Tetragonal Na2RaSnSe4 from first principles

This crystal was derived from Li2RaSnSe4 (I-42m; itself a constructed crystal) by replacing Li by Na.

How was it computed?
Our DFT code relaxed the cell in r2SCAN, with our DFT code's soft PAW datasets, plane waves to 540 eV, Gaussian smearing of 0.02 eV. That geometry also served for the hybrid HSE06 (VASP) and PBEsol+SOC (VASP). A copy was also relaxed with PBEsol (our DFT code).

Computing times, on virtual CPUs of a shared AMD EPYC server
Method | k-points | One run
r2SCAN (our DFT code) | 5×5×5 | 82 s on 1 CPU
PBEsol (our DFT code) | 5×5×5 | 58 s on 1 CPU
PBEsol+SOC (VASP) | 5×5×5 | not given
r2SCAN+D3(BJ) (our DFT code) | 5×5×5 | 42 s on 1 CPU
mBEEF (VASP) | 5×5×5 | not given
HSE06 (VASP) | 3×3×3 | not given
RS-DDH (our DFT code) | 3×3×3 | 68 s on 2 CPUs
One run is the wall time to compute the 8-atom cell from scratch, at fixed geometry with those k-points, plus any analysis of its bands, orbitals and charges, which differs between methods. One run of RS-DDH (our DFT code) leaves out the run for its permittivity.

What does the calculation predict?
Property | r2SCAN | HSE06 | PBEsol | PBEsol+SOC
Band gap (eV) | 2.31 | 2.76 | 1.72 | 1.66
Formation energy (eV/atom) | −1.313 | n/a | −1.087 | n/a
Volume per atom (Å³) | 31.09 | n/a | 30.08 | n/a
Mean static permittivity | 10.1 | n/a | 11.7 | n/a
Bulk modulus (GPa) | n/a | n/a | 28 | n/a
Harmonic-mean electron mass (m_e) | 0.280 | n/a | 0.220 | 0.211

In r2SCAN the gap is indirect; the valence edge is mainly Se p; the conduction edge is mainly Se p, Na s and Se s.

What is known of its stability?
At 0 K, r2SCAN finds no imaginary vibration at the zone centre, though the machine-learned potential PET-MAD-S 1.6 finds a vibration that is very soft or unstable.

Where are the atoms?
The crystal is tetragonal (I-42m). Its primitive cell in extended XYZ format, in Å:
8
Lattice="-3.8161 3.8161 4.2697 3.8161 -3.8161 4.2697 3.8161 3.8161 -4.2697" pbc="T T T"
Na 0 3.816 2.135
Na 3.816 0 2.135
Se 1.483 1.483 2.844
Se 1.483 -1.483 5.696
Se 2.333 2.333 -1.426
Se -1.483 1.483 5.696
Sn 0 0 4.27
Ra 0 0 0

Sn has 4 Se at 2.54 Å.